Relaxed point defects in Ag2HgSiTe2Se2 (C2)

Each is one defect in a periodic cell, named by the atoms that it adds and removes. Nearby atoms may have rearranged, and its site needn't be the most stable one. Unless it was free, the lattice is the bulk crystal's, which may come from another functional.

One interstitial H atom (Ag12HHg6Se12Si6Te12, charge +1), relaxed in r2SCAN+rVV10:
49
Lattice="-4.0978 9.0846 -5.4803 4.0978 9.0846 5.4803 5.1808 0 -10.8775" pbc="T T T"
Se 1.387 10.772 -14.337
Ag 2.698 5.788 -12.47
Ag 2.749 11.852 -12.353
Te 0.778 7.832 -11.847
Hg 5.142 9.679 -10.817
Hg 5.119 15.59 -10.762
Te 2.843 4.866 -9.861
Te 2.865 10.881 -9.801
Ag 0.957 8.766 -9.268
Se 5.679 7.552 -8.955
Se -1.005 10.551 -8.989
Se 5.722 13.566 -8.941
Si 3.766 0.282 -8.05
Si 3.883 6.435 -8.124
Si 3.889 12.493 -8.107
Se 2.092 7.565 -7.286
Se 2.126 13.691 -7.32
Ag 0.106 12.007 -7.189
Ag 6.695 8.868 -6.984
Ag 0.067 5.885 -6.93
Te 4.878 4.825 -6.401
Te -1.93 7.848 -6.368
Te 4.854 10.934 -6.338
Hg 2.612 3.619 -5.359
Hg 2.574 9.655 -5.398
Hg 2.624 15.66 -5.306
Te 0.344 11.089 -4.552
Te 0.329 4.847 -4.408
Te 6.976 7.892 -4.419
Ag -0.962 8.758 -4.024
H -2.958 9.645 -4.006
Ag 5.085 5.803 -3.838
Ag 5.084 11.843 -3.766
Se 3.11 7.583 -3.518
Se 3.135 13.628 -3.412
Si 1.282 0.385 -2.665
Si 1.333 6.439 -2.684
Si 1.308 12.5 -2.654
Se -0.513 13.623 -1.872
Se -0.482 7.541 -1.843
Se 6.143 10.582 -1.773
Ag 4.184 8.783 -1.498
Te 2.254 10.85 -0.966
Te 2.302 4.88 -0.929
Hg -0.161 3.807 -0.31
Te 4.43 7.868 1.072
Ag 2.513 5.834 1.644
Ag 2.55 11.818 1.569
Se 3.56 10.59 3.618

One interstitial H atom (Ag12HHg6Se12Si6Te12, charge -1), loosely relaxed in r2SCAN+rVV10:
49
Lattice="-4.0978 9.0846 -5.4803 4.0978 9.0846 5.4803 5.1808 0 -10.8775" pbc="T T T"
Se 1.631 10.532 -14.417
Ag 2.852 12.058 -12.696
Ag 2.696 5.79 -12.582
Te 0.681 7.742 -11.857
H 0.42 10.849 -11.694
Hg 5.192 3.438 -10.818
Hg 5.202 9.603 -10.812
Hg 5.085 16.001 -10.806
Te 2.931 4.856 -9.997
Te 2.917 10.964 -10.043
Ag 1.105 8.841 -9.379
Se -1.02 10.575 -9.095
Se 5.699 7.494 -8.959
Se 5.635 13.608 -9.024
Si 3.879 6.37 -8.165
Si 3.866 12.45 -8.197
Si 4.132 0.905 -7.374
Se 2.097 7.543 -7.367
Se 2.032 13.574 -7.444
Ag 0.121 5.797 -7.089
Ag 0.069 11.813 -7.11
Ag 6.813 8.639 -6.922
Te -1.813 7.848 -6.492
Te 4.851 10.796 -6.525
Te 4.712 4.716 -6.437
Hg 2.255 3.565 -5.664
Hg 2.482 15.568 -5.474
Hg 2.631 9.576 -5.369
Te 0.33 10.902 -4.509
Te 0.162 4.911 -4.448
Te 6.991 8.078 -4.295
Ag 5.376 5.899 -4.058
Ag 5.16 11.852 -4.04
Ag -1.536 8.797 -3.928
Se 3.104 7.446 -3.563
Se 3.142 13.547 -3.553
Si 1.321 0.36 -2.753
Si 1.266 6.404 -2.713
Si 1.313 12.458 -2.736
Se -0.507 7.573 -1.888
Se 6.004 10.599 -1.928
Se -0.361 13.727 -1.899
Ag 4.107 8.736 -1.571
Te 2.235 4.783 -0.992
Te 2.278 10.877 -0.971
Te 4.386 7.855 1.007
Ag 2.51 5.722 1.567
Ag 2.442 11.832 1.619
Se 3.58 10.522 3.542

One interstitial H atom (Ag12HHg6Se12Si6Te12, atomic moments summing to 0.7 μB), loosely relaxed in r2SCAN+rVV10:
49
Lattice="-4.0978 9.0846 -5.4803 4.0978 9.0846 5.4803 5.1808 0 -10.8775" pbc="T T T"
Se 1.43 10.4 -14.476
Ag 2.79 12.016 -12.929
Si 0.024 9.996 -12.712
Ag 2.761 5.859 -12.607
Te 0.682 7.741 -11.794
H 0.46 10.908 -11.628
Hg 5.15 3.454 -10.877
Hg 5.231 9.646 -10.78
Hg 5.125 15.816 -10.824
Te 2.933 11.02 -10.092
Te 2.921 4.885 -10.019
Ag 1.112 8.969 -9.334
Se -1.075 10.587 -9.087
Se 5.697 7.517 -9.005
Se 5.687 13.604 -8.993
Si 3.865 6.415 -8.208
Si 3.888 12.447 -8.212
Se 2.084 7.555 -7.383
Se 2.124 13.658 -7.394
Ag 0.162 11.923 -7.245
Ag 0.057 5.865 -7.062
Ag 6.756 8.657 -6.937
Te 4.714 4.72 -6.524
Te 4.851 10.798 -6.515
Te -1.836 7.905 -6.391
Hg 2.221 3.569 -5.718
Hg 2.65 9.517 -5.378
Hg 2.53 15.66 -5.233
Te 0.387 10.967 -4.607
Te 0.183 4.912 -4.457
Te 6.937 7.83 -4.396
Ag 5.201 5.652 -4.023
Ag 5.251 11.868 -4.039
Ag -1.462 8.992 -3.857
Se 3.151 7.43 -3.547
Se 3.19 13.545 -3.537
Si 1.347 12.448 -2.755
Si 1.289 0.362 -2.698
Si 1.289 6.397 -2.711
Se -0.456 7.613 -1.908
Se 6.01 10.522 -1.94
Se -0.379 13.657 -1.92
Ag 4.101 8.676 -1.495
Te 2.238 4.767 -0.992
Te 2.307 10.867 -0.994
Te 4.337 7.844 1.091
Ag 2.448 5.667 1.575
Ag 2.473 11.829 1.598
Se 3.525 10.519 3.574

One interstitial O atom (Ag12Hg6OSe12Si6Te12, charge -2), loosely relaxed in r2SCAN+rVV10:
49
Lattice="-4.0978 9.0846 -5.4803 4.0978 9.0846 5.4803 5.1808 0 -10.8775" pbc="T T T"
Se 1.595 10.509 -14.379
Ag 2.531 5.935 -12.413
Ag 2.392 11.678 -12.133
Te 0.711 8.066 -11.759
Hg 5.09 15.569 -10.973
O 3.052 8.022 -10.301
Te 2.997 4.714 -9.96
Te 3.1 10.712 -9.696
Si 3.537 7.073 -9.147
Se -1.137 10.526 -9.1
Se 5.814 7.467 -8.862
Se 5.683 13.675 -8.939
Ag 0.926 9.152 -8.443
Si 3.826 0.289 -8.197
Si 3.871 12.533 -8.153
Se 2.04 13.61 -7.324
Se 2.268 7.317 -7.231
Ag 0.021 5.848 -7.087
Ag 0.117 11.707 -7.116
Ag 6.581 8.979 -6.902
Te 4.941 4.854 -6.525
Te -1.898 7.862 -6.388
Te 4.813 11.055 -6.271
Hg 2.696 3.743 -5.606
Hg 2.565 9.581 -5.573
Hg 2.478 15.852 -5.646
Te 0.348 4.778 -4.539
Te 6.957 7.8 -4.462
Te 0.309 10.838 -4.475
Ag 5.078 5.616 -3.945
Ag -1.593 8.75 -3.748
Ag 4.975 12.046 -3.661
Se 3.135 7.497 -3.551
Se 2.946 13.718 -3.578
Si 1.306 6.372 -2.79
Si 1.222 0.305 -2.702
Si 1.263 12.456 -2.729
Se 6.129 10.547 -1.912
Se -0.613 13.425 -1.881
Se -0.402 7.477 -1.85
Ag 4.186 8.739 -1.535
Te 2.344 4.761 -1.066
Te 2.373 10.946 -1.008
Hg 0.155 3.49 0.085
Hg 0.388 9.571 0.358
Te 4.273 7.811 1.062
Ag 2.462 5.564 1.557
Ag 2.456 11.887 1.625
Se 3.545 10.565 3.583

One interstitial O atom (Ag12Hg6OSe12Si6Te12), loosely relaxed in r2SCAN+rVV10:
49
Lattice="-4.0978 9.0846 -5.4803 4.0978 9.0846 5.4803 5.1808 0 -10.8775" pbc="T T T"
Se 1.681 10.612 -14.386
Ag 2.585 5.855 -12.529
Ag 2.635 12.095 -12.462
Te 0.689 7.852 -11.885
Te 3.156 10.833 -10.09
Te 2.997 4.861 -9.951
Ag 1.178 8.966 -9.419
Se -0.951 10.566 -9.014
Se 5.797 13.527 -9.038
Se 5.686 7.515 -8.779
Si 3.964 12.425 -8.269
Si 3.951 0.377 -8.201
Si 3.847 6.381 -8.086
Se 2.111 13.536 -7.534
Se 2.028 7.561 -7.396
Ag 0.115 5.705 -7.14
Ag 6.79 9.04 -6.981
Ag 0.234 11.713 -7.006
Te -1.747 7.832 -6.481
Te 4.839 10.953 -6.383
Te 4.732 4.836 -6.268
Hg 2.458 9.756 -5.62
Hg 2.395 15.722 -5.63
Hg 2.477 3.45 -5.432
Te 0.219 4.8 -4.544
Te 7.157 7.87 -4.499
Te 0.28 10.958 -4.369
Ag -1.604 8.782 -3.914
Ag 5.093 6.077 -3.774
Ag 5.083 12.067 -3.827
Se 2.964 7.624 -3.677
Se 3.029 13.771 -3.717
Si 1.254 6.397 -2.834
Si 1.257 12.709 -2.761
Si 1.354 0.373 -2.674
Se -0.623 13.853 -2.149
Se 6.171 10.54 -1.993
Se -0.512 7.508 -1.935
Ag 4.633 8.34 -1.815
O 1.729 12.068 -1.365
Te 2.405 4.837 -1.178
Te 2.732 10.448 -0.591
Hg 0.077 15.564 -0.102
Hg 0.221 3.707 0.14
Hg 0.274 9.422 0.082
Te 4.258 8.037 0.986
Ag 2.333 5.832 1.309
Ag 2.589 11.73 1.828
Se 3.771 10.592 3.796

One interstitial O atom (Ag12Hg6OSe12Si6Te12, charge -1, atomic moments summing to 0.7 μB), loosely relaxed in r2SCAN+rVV10:
49
Lattice="-4.0978 9.0846 -5.4803 4.0978 9.0846 5.4803 5.1808 0 -10.8775" pbc="T T T"
Se 1.521 10.594 -14.45
Ag 2.529 5.945 -12.423
Ag 2.473 11.504 -12.223
Te 0.756 8.113 -11.79
Hg 5.077 15.535 -10.984
O 3.058 8.042 -10.279
Te 2.97 4.706 -9.969
Te 3.036 10.765 -9.678
Si 3.553 7.054 -9.16
Se -1.065 10.465 -9.061
Se 5.825 7.444 -8.864
Se 5.674 13.675 -8.938
Ag 0.987 9.117 -8.261
Si 3.814 0.284 -8.22
Si 3.861 12.571 -8.123
Se 2.044 13.669 -7.304
Se 2.371 7.21 -7.189
Ag -0.02 5.978 -7.11
Ag 0.137 11.736 -7.101
Ag 6.59 9.009 -6.945
Te 4.946 4.656 -6.44
Te -1.92 7.905 -6.296
Te 4.807 11.051 -6.284
Hg 2.644 3.554 -5.565
Hg 2.534 15.913 -5.629
Hg 2.589 9.543 -5.543
Te 0.369 4.801 -4.588
Te 6.954 7.817 -4.509
Te 0.329 10.83 -4.484
Ag 5.088 5.63 -3.954
Ag 4.911 12.047 -3.669
Se 3.172 7.507 -3.55
Ag -1.657 8.889 -3.631
Se 2.926 13.733 -3.545
Si 1.331 6.373 -2.818
Si 1.244 0.299 -2.682
Si 1.26 12.437 -2.722
Se 6.095 10.529 -1.953
Se -0.395 7.468 -1.879
Se -0.636 13.401 -1.892
Ag 4.15 8.748 -1.498
Te 2.386 4.793 -1.086
Te 2.318 10.916 -0.974
Hg 0.09 3.613 -0.117
Hg 0.29 9.528 0.304
Te 4.312 7.8 1.084
Ag 2.487 5.574 1.545
Ag 2.483 11.935 1.609
Se 3.557 10.58 3.551

One interstitial N atom (Ag12Hg6NSe12Si6Te12, charge -3), loosely relaxed in r2SCAN+rVV10:
49
Lattice="-4.0978 9.0846 -5.4803 4.0978 9.0846 5.4803 5.1808 0 -10.8775" pbc="T T T"
Se 1.555 10.389 -14.519
Ag 2.537 5.865 -12.947
Ag 2.631 11.778 -12.594
Te 0.721 7.856 -11.929
Hg 4.538 15.824 -11.056
Hg 5.064 9.403 -10.653
Hg 4.76 3.363 -10.627
Te 2.395 4.74 -10.404
Te 2.755 10.852 -10.013
Se 5.508 13.757 -9.452
N 2.522 6.345 -9.187
Ag 1.188 8.396 -9.145
Se 5.678 7.501 -8.887
Se -0.786 10.366 -8.868
Si 3.944 12.46 -8.41
Si 3.786 0.357 -8.108
Si 3.631 6.732 -8.01
Se 2.158 13.605 -7.519
Se 2.307 1.771 -7.172
Ag 0.358 6.46 -7
Ag 6.931 8.808 -7.027
Ag 0.038 12.057 -7.028
Te 5.261 11.186 -6.78
Se 2.444 8.149 -6.703
Te 4.828 4.882 -6.642
Te -2.106 7.718 -6.443
Hg 2.685 15.41 -5.402
Hg 2.953 3.526 -4.977
Te 0.463 4.839 -4.639
Hg 3.484 9.792 -4.579
Te 0.619 10.865 -4.598
Te 6.479 8.178 -4.372
Ag -1.304 8.94 -4.069
Ag 4.965 5.619 -4.023
Ag 4.968 11.877 -3.65
Se 3.041 13.69 -3.264
Se 3.119 7.17 -2.974
Si 1.35 0.258 -2.777
Si 1.156 12.472 -2.758
Si 1.19 6.141 -2.574
Se -0.701 13.629 -2.157
Se -0.563 7.473 -1.984
Ag 4.135 9.449 -1.846
Te 1.992 10.922 -0.888
Te 1.904 4.51 -0.77
Te 4.593 8.019 0.673
Ag 2.764 6.098 1.302
Ag 2.514 12.144 1.575
Se 3.66 10.563 3.351

One interstitial N atom (Ag12Hg6NSe12Si6Te12, charge -1), loosely relaxed in r2SCAN+rVV10:
49
Lattice="-4.0978 9.0846 -5.4803 4.0978 9.0846 5.4803 5.1808 0 -10.8775" pbc="T T T"
Se 1.667 10.528 -14.426
Ag 2.611 5.961 -12.615
Ag 2.649 11.734 -12.325
Te 0.807 7.975 -11.839
Hg 5.21 9.75 -10.803
Te 3.074 4.876 -10.069
Te 2.821 10.744 -9.765
Ag 0.301 8.469 -9.16
Se 5.764 7.619 -8.92
Se 5.71 13.451 -8.922
Si 3.91 0.325 -8.235
Si 3.973 6.406 -8.231
Si 3.87 12.392 -8.129
N -1.41 8.632 -7.682
Se 2.107 7.469 -7.48
Se 2.126 13.639 -7.376
Ag 0.025 11.985 -7.225
Ag 0.389 5.446 -6.927
Ag 6.715 9.027 -6.946
Te 4.819 4.778 -6.485
Te 4.759 10.91 -6.253
Te -1.485 7.413 -6.119
Hg 2.359 3.73 -5.688
Hg 2.511 9.457 -5.49
Hg 2.532 15.798 -5.534
Te 0.312 10.93 -4.625
Te 7.115 7.79 -4.501
Te 0.141 4.734 -4.211
Se 3.126 1.905 -3.91
Ag 5.177 5.774 -3.945
Ag -1.443 8.841 -3.82
Ag 5.103 12.236 -3.821
Se 3.058 7.426 -3.635
Se 2.983 13.758 -3.509
Si 1.568 0.509 -2.99
Si 1.251 12.463 -2.79
Si 1.273 6.392 -2.663
Se 6.171 10.563 -2.091
Se -0.593 13.518 -1.969
Se -0.432 7.609 -1.778
Ag 4.147 8.881 -1.807
Te 2.315 10.946 -1.026
Te 2.316 4.916 -0.882
Hg 0.106 3.417 -0.068
Hg 0.098 15.558 -0.054
Te 4.388 8.076 0.829
Ag 2.648 5.978 1.637
Ag 2.375 11.525 1.755
Se 3.828 10.436 3.609

One interstitial N atom (Ag12Hg6NSe12Si6Te12, charge +1), loosely relaxed in r2SCAN+rVV10:
49
Lattice="-4.0978 9.0846 -5.4803 4.0978 9.0846 5.4803 5.1808 0 -10.8775" pbc="T T T"
Se 1.495 10.565 -14.422
Ag 2.691 5.962 -12.58
Ag 2.797 11.689 -12.512
Te 0.703 7.965 -11.997
Hg 5.083 9.732 -10.956
Hg 5.084 15.487 -10.868
Hg 5.247 3.571 -10.621
Te 2.893 4.946 -10.024
Te 2.846 10.933 -9.861
Ag 0.97 8.75 -9.379
Se 5.6 7.505 -9.091
Se 5.784 13.577 -8.974
Se -0.929 10.549 -8.805
Si 3.829 6.407 -8.175
Si 3.926 12.514 -8.183
Si 3.648 0.537 -8.113
Ag 6.767 9.175 -7.554
Se 2.259 13.884 -7.444
Se 2.066 7.56 -7.347
Ag 0.208 12.312 -7.221
Ag 0.007 5.894 -6.975
Te 4.879 4.725 -6.558
Te 4.859 10.981 -6.358
Te -1.946 7.827 -6.334
Hg 2.672 9.516 -5.429
Te 6.7 7.627 -5.16
Hg 2.713 15.79 -5.166
Hg 2.733 3.613 -5.118
Te 0.453 11.023 -4.717
Te 0.368 4.876 -4.442
Ag 4.988 5.612 -3.963
Ag -1.397 9.097 -3.957
N 6.738 9.018 -3.838
Ag 5.278 11.924 -3.795
Se 3.177 7.538 -3.46
Se 3.151 13.629 -3.5
Si 1.318 12.464 -2.796
Si 1.288 6.467 -2.688
Si 1.3 0.346 -2.633
Se -0.511 7.675 -1.982
Se -0.521 13.522 -2.007
Ag 4.291 9.021 -1.649
Se 6.141 10.873 -1.608
Te 2.246 10.903 -1.002
Te 2.216 4.921 -0.888
Te 4.44 8.008 0.969
Ag 2.634 5.977 1.635
Ag 2.618 11.823 1.582
Se 3.641 10.647 3.647

One interstitial N atom (Ag12Hg6NSe12Si6Te12, charge -2, atomic moments summing to 0.7 μB), loosely relaxed in r2SCAN+rVV10:
49
Lattice="-4.0978 9.0846 -5.4803 4.0978 9.0846 5.4803 5.1808 0 -10.8775" pbc="T T T"
Se 1.655 10.489 -14.419
Ag 2.629 6.019 -12.562
Ag 2.539 11.703 -12.27
Te 0.739 7.932 -11.759
Te 3.155 4.864 -10.055
Te 2.953 10.688 -9.75
Ag 0.473 8.878 -9.066
Se 5.677 13.493 -8.867
Se 5.832 7.646 -8.833
Si 3.973 0.132 -8.313
Si 4.046 6.386 -8.203
Si 3.864 12.388 -8.093
N -1.307 8.911 -7.563
Se 2.156 7.452 -7.5
Se 2.025 13.576 -7.437
Ag -0.078 11.875 -7.327
Ag 0.255 5.51 -7.009
Ag 6.512 9.098 -6.776
Te 4.799 4.764 -6.446
Hg 2.085 3.668 -6.159
Te -1.394 7.534 -6.11
Te 4.759 11.079 -6.084
Hg 2.436 15.733 -5.717
Hg 2.582 9.39 -5.546
Te 0.343 10.88 -4.673
Te 7.305 7.594 -4.618
Te -0.034 4.902 -4.153
Se 2.935 2.035 -4.105
Ag 5.147 5.861 -3.961
Ag -1.434 8.859 -3.713
Se 3.004 7.422 -3.579
Se 2.918 13.78 -3.616
Ag 5.2 12.444 -3.452
Si 1.599 0.567 -2.991
Si 1.292 12.406 -2.859
Si 1.198 6.4 -2.596
Se 6.148 10.247 -2.32
Se -0.586 13.382 -1.99
Se -0.413 7.705 -1.644
Ag 4.095 8.71 -1.643
Te 2.476 11.038 -1.036
Te 2.337 4.894 -0.873
Hg 0.265 15.392 -0.294
Hg 0.114 3.337 -0.179
Hg 0.253 9.792 0.141
Te 4.425 7.969 0.973
Ag 2.579 5.878 1.676
Ag 2.367 11.614 1.762
Se 3.764 10.38 3.573

One interstitial N atom (Ag12Hg6NSe12Si6Te12, atomic moments summing to 0.7 μB), loosely relaxed in r2SCAN+rVV10:
49
Lattice="-4.0978 9.0846 -5.4803 4.0978 9.0846 5.4803 5.1808 0 -10.8775" pbc="T T T"
Se 1.534 10.607 -14.418
Ag 2.672 5.934 -12.566
Ag 2.832 11.695 -12.482
Te 0.735 7.989 -12.012
Hg 5.064 9.763 -10.998
Hg 5.136 15.535 -10.88
Hg 5.216 3.551 -10.701
Te 2.875 4.915 -10.026
Te 2.837 10.938 -9.843
Ag 0.95 8.755 -9.381
Se 5.588 7.552 -9.16
Se 5.78 13.558 -8.982
Se -0.945 10.561 -8.834
Si 3.853 6.418 -8.231
Si 3.934 12.508 -8.157
Si 3.681 0.584 -8.12
Se 2.084 7.553 -7.371
Ag 6.672 9.092 -7.427
Se 2.237 13.844 -7.434
Ag 0.18 12.251 -7.172
Se 2.077 1.79 -7.046
Ag 0.047 5.856 -6.971
Te 4.932 4.771 -6.598
Te -1.892 7.835 -6.365
Te 4.878 10.999 -6.32
Hg 2.683 9.524 -5.456
Hg 2.703 15.821 -5.265
Hg 2.766 3.669 -5.171
Te 6.74 7.563 -5.058
Te 0.451 10.988 -4.676
Te 0.382 4.874 -4.427
Ag 4.889 5.55 -3.951
Ag -1.443 9.075 -3.96
N 6.8 9.071 -3.853
Ag 5.21 11.95 -3.703
Se 3.173 7.557 -3.468
Se 3.136 13.661 -3.519
Si 1.329 12.473 -2.803
Si 1.299 6.484 -2.691
Si 1.3 0.353 -2.641
Se -0.518 7.664 -1.988
Se -0.506 13.54 -2.013
Ag 4.291 9.005 -1.606
Te 2.251 10.912 -1.005
Te 2.214 4.921 -0.897
Te 4.44 7.971 0.99
Ag 2.567 5.976 1.648
Ag 2.612 11.816 1.578
Se 3.613 10.604 3.632

One interstitial Li atom (Ag12Hg6LiSe12Si6Te12, charge +1), relaxed in r2SCAN+rVV10:
49
Lattice="-4.0978 9.0846 -5.4803 4.0978 9.0846 5.4803 5.1808 0 -10.8775" pbc="T T T"
Se 1.579 10.613 -14.485
Ag 2.626 5.84 -12.482
Ag 2.605 11.894 -12.498
Te 0.783 7.929 -11.892
Hg 5.169 9.561 -10.833
Hg 5.219 15.74 -10.663
Te 2.908 4.864 -9.928
Te 2.921 10.929 -9.941
Ag 1.032 8.894 -9.318
Se -0.996 10.609 -9.025
Se 5.708 13.599 -8.96
Se 5.709 7.542 -8.944
Si 3.886 0.411 -8.159
Si 3.887 6.418 -8.161
Si 3.884 12.48 -8.16
Se 2.063 7.54 -7.377
Se 2.063 13.601 -7.358
Ag 0.031 5.825 -7.064
Ag 6.741 8.89 -6.998
Ag 0.03 11.886 -7.034
Te 4.864 4.865 -6.394
Te -1.826 7.956 -6.398
Te 4.853 10.928 -6.382
Hg 2.552 15.741 -5.655
Hg 2.599 9.561 -5.492
Hg 2.59 3.62 -5.429
Te 0.306 4.868 -4.488
Te 0.319 10.834 -4.516
Te 6.986 7.93 -4.426
Ag 5.141 5.839 -3.837
Ag -1.601 8.89 -3.754
Ag 5.169 11.893 -3.826
Se 3.094 7.528 -3.565
Se 3.041 13.57 -3.552
Si 1.294 0.432 -2.721
Si 1.295 6.419 -2.72
Si 1.296 12.328 -2.723
Li 1.297 15.21 -2.721
Se -0.506 7.527 -1.878
Se -0.449 13.569 -1.889
Se 6.191 10.613 -1.837
Ag 4.191 8.889 -1.687
Te 2.286 4.87 -0.952
Te 2.267 10.833 -0.928
Hg 0.003 3.62 -0.015
Te 4.415 7.955 0.957
Ag 2.559 5.823 1.628
Ag 2.557 11.882 1.591
Se 3.585 10.609 3.584

One interstitial Li atom (Ag12Hg6LiSe12Si6Te12, charge -1), loosely relaxed in r2SCAN+rVV10:
49
Lattice="-4.0978 9.0846 -5.4803 4.0978 9.0846 5.4803 5.1808 0 -10.8775" pbc="T T T"
Se 1.658 10.596 -14.364
Ag 2.485 5.876 -12.399
Ag 2.541 11.927 -12.328
Te 0.609 7.835 -11.791
Te 3.192 10.595 -10.052
Te 3.068 4.842 -9.912
Ag 1.05 8.92 -9.311
Se -1.111 10.51 -8.946
Se 5.709 13.537 -8.918
Se 5.698 7.565 -8.809
Si 3.964 12.21 -8.283
Si 3.967 0.337 -8.111
Si 3.862 6.418 -8.11
Se 2.04 13.184 -7.755
Se 1.999 7.508 -7.348
Ag 0.046 5.674 -7.011
Ag 0.032 11.69 -6.972
Ag 6.734 9.061 -6.921
Hg 1.775 15.763 -6.57
Te -1.773 7.954 -6.354
Te 4.779 4.872 -6.302
Te 4.807 10.955 -6.235
Hg 2.582 3.375 -5.506
Hg 2.479 9.653 -5.505
Te 7.191 7.861 -4.46
Te 0.388 4.746 -4.447
Te 0.257 10.92 -4.362
Li 2.727 16.375 -3.896
Ag 5.156 6.031 -3.846
Ag -1.573 8.806 -3.713
Ag 5.105 12.199 -3.682
Se 3.05 7.681 -3.565
Se 2.961 13.77 -3.645
Si 1.393 6.379 -2.77
Si 1.319 12.525 -2.689
Si 1.121 0.478 -2.5
Se 6.169 10.531 -1.953
Se -0.457 7.373 -1.892
Se -0.524 13.574 -1.856
Se -0.511 1.778 -1.621
Ag 4.103 8.856 -1.425
Te 2.619 5.025 -0.955
Te 2.434 11.027 -0.947
Hg 0.306 9.39 -0.197
Hg 0.126 15.557 -0.014
Hg 0.368 3.763 0.136
Te 4.112 8.107 1.334
Ag 2.444 5.785 1.703
Ag 2.51 11.818 1.717

One interstitial Li atom (Ag12Hg6LiSe12Si6Te12, atomic moments summing to 0.7 μB), relaxed in r2SCAN+rVV10:
49
Lattice="-4.0978 9.0846 -5.4803 4.0978 9.0846 5.4803 5.1808 0 -10.8775" pbc="T T T"
Se 1.657 10.61 -14.388
Ag 2.512 5.838 -12.404
Ag 2.532 11.976 -12.376
Te 0.651 7.865 -11.82
Te 3.099 10.725 -10.018
Te 3.021 4.839 -9.891
Ag 1.085 8.914 -9.311
Se -1.07 10.513 -9.007
Se 5.709 7.552 -8.856
Se 5.687 13.572 -8.933
Si 3.927 12.312 -8.231
Si 3.949 0.381 -8.14
Si 3.881 6.421 -8.106
Se 2.02 13.3 -7.557
Se 2.011 7.506 -7.347
Ag 0.055 5.663 -6.988
Ag 6.744 9.024 -6.975
Ag -0.014 11.689 -6.986
Hg 2.009 15.886 -6.515
Te -1.791 7.945 -6.377
Te 4.808 4.917 -6.268
Te 4.816 10.932 -6.288
Hg 2.572 3.472 -5.494
Hg 2.495 9.648 -5.519
Te 7.148 7.893 -4.467
Te 0.342 4.765 -4.423
Te 0.287 10.906 -4.381
Ag -1.571 8.823 -3.751
Ag 5.16 6.034 -3.74
Ag 5.106 12.083 -3.733
Li 2.888 16.298 -3.722
Se 3.014 13.706 -3.615
Se 3.043 7.647 -3.548
Si 1.341 6.398 -2.737
Si 1.331 12.5 -2.683
Si 1.181 0.445 -2.595
Se -0.503 7.425 -1.876
Se 6.176 10.556 -1.913
Se -0.501 13.574 -1.855
Ag 4.126 8.807 -1.459
Te 2.487 4.95 -0.961
Te 2.383 10.953 -0.94
Hg 0.195 9.446 -0.115
Hg 0.08 15.594 -0.033
Hg 0.243 3.702 0.122
Te 4.257 7.96 1.219
Ag 2.438 5.741 1.688
Ag 2.47 11.816 1.68
Se 3.596 10.769 3.754

One interstitial Al atom (Ag12AlHg6Se12Si6Te12, charge +3), loosely relaxed in r2SCAN+rVV10:
49
Lattice="-4.0978 9.0846 -5.4803 4.0978 9.0846 5.4803 5.1808 0 -10.8775" pbc="T T T"
Se 1.678 10.511 -14.229
Ag 2.66 6.104 -12.573
Ag 2.839 11.968 -12.394
Te 0.735 7.949 -11.752
Hg 5.177 2.855 -10.877
Al 5.172 6.29 -10.881
Hg 5.18 10.462 -10.875
Te 3.109 4.831 -10.063
Te 2.758 10.985 -9.815
Ag 0.916 8.883 -9.169
Se 5.448 7.674 -8.918
Se -1.026 10.664 -8.948
Se 5.596 13.682 -8.88
Si 3.863 0.323 -8.112
Si 3.806 12.514 -8.056
Si 3.772 6.327 -8.01
Se 1.997 7.485 -7.29
Se 1.98 13.597 -7.24
Ag 0.077 5.682 -7.068
Ag 6.887 8.731 -6.88
Ag 0.097 11.76 -6.927
Te -1.828 7.791 -6.535
Te 4.867 10.806 -6.474
Te 4.875 4.781 -6.373
Hg 2.583 3.533 -5.441
Hg 2.589 9.657 -5.44
Hg 2.585 15.641 -5.437
Te 0.293 4.778 -4.504
Te 7 7.794 -4.352
Te 0.31 10.807 -4.41
Ag -1.71 8.737 -4.012
Ag 5.068 11.753 -3.957
Ag 5.101 5.688 -3.809
Se 3.172 7.482 -3.594
Se 3.191 13.596 -3.638
Si 1.396 6.327 -2.87
Si 1.308 0.326 -2.77
Si 1.365 12.511 -2.822
Se -0.28 7.677 -1.966
Se -0.426 13.675 -1.996
Se 6.198 10.662 -1.935
Ag 4.256 8.879 -1.718
Te 2.417 10.983 -1.065
Te 2.06 4.837 -0.812
Hg -0.004 15.704 -0.004
Te 4.435 7.953 0.869
Ag 2.319 11.968 1.515
Ag 2.521 6.109 1.704
Se 3.494 10.514 3.349

One interstitial Al atom (Ag12AlHg6Se12Si6Te12, charge +1), loosely relaxed in r2SCAN+rVV10:
49
Lattice="-4.0978 9.0846 -5.4803 4.0978 9.0846 5.4803 5.1808 0 -10.8775" pbc="T T T"
Se 1.685 10.121 -14.27
Ag 2.543 11.956 -12.642
Ag 2.754 5.95 -12.385
Te 0.596 7.729 -11.633
Hg 4.511 3.973 -11.03
Hg 5.184 15.491 -10.859
Al 4.294 1.379 -10.706
Hg 5.129 9.511 -10.703
Te 2.878 10.974 -10.017
Te 2.257 5.543 -9.665
Ag 1.096 8.969 -9.164
Se 5.656 7.42 -8.967
Se -1.028 10.534 -8.997
Se 5.609 13.693 -8.778
Si 3.779 12.463 -8.166
Si 3.773 6.59 -7.981
Si 3.814 0.131 -7.919
Se 1.959 13.65 -7.48
Ag 6.424 9.197 -7.323
Ag 0.306 5.792 -7.226
Se 2.103 7.824 -7.059
Ag -0.102 12.02 -7.063
Te -1.816 7.623 -6.557
Te 4.753 4.817 -6.432
Te 4.694 11.037 -6.254
Hg 2.517 3.509 -5.373
Hg 2.613 15.144 -5.228
Hg 2.526 9.68 -5.056
Te 7.11 8.034 -4.608
Te 0.322 4.957 -4.52
Te 0.187 11.013 -4.478
Ag 6.484 11.886 -4.297
Ag -1.321 8.682 -4.125
Ag 5.144 5.929 -3.992
Se 3.13 13.274 -3.407
Se 3.155 7.556 -3.347
Si 1.395 0.052 -2.891
Si 1.302 6.418 -2.662
Si 1.189 12.419 -2.623
Se 6.224 10.688 -2.023
Se -0.477 7.631 -1.936
Se -0.615 13.624 -1.914
Ag 4.126 9.193 -1.581
Te 1.928 4.747 -0.876
Te 2.124 10.933 -0.777
Te 4.553 7.749 0.715
Ag 2.697 5.865 1.493
Ag 2.515 12.155 1.711
Se 3.663 10.349 3.272
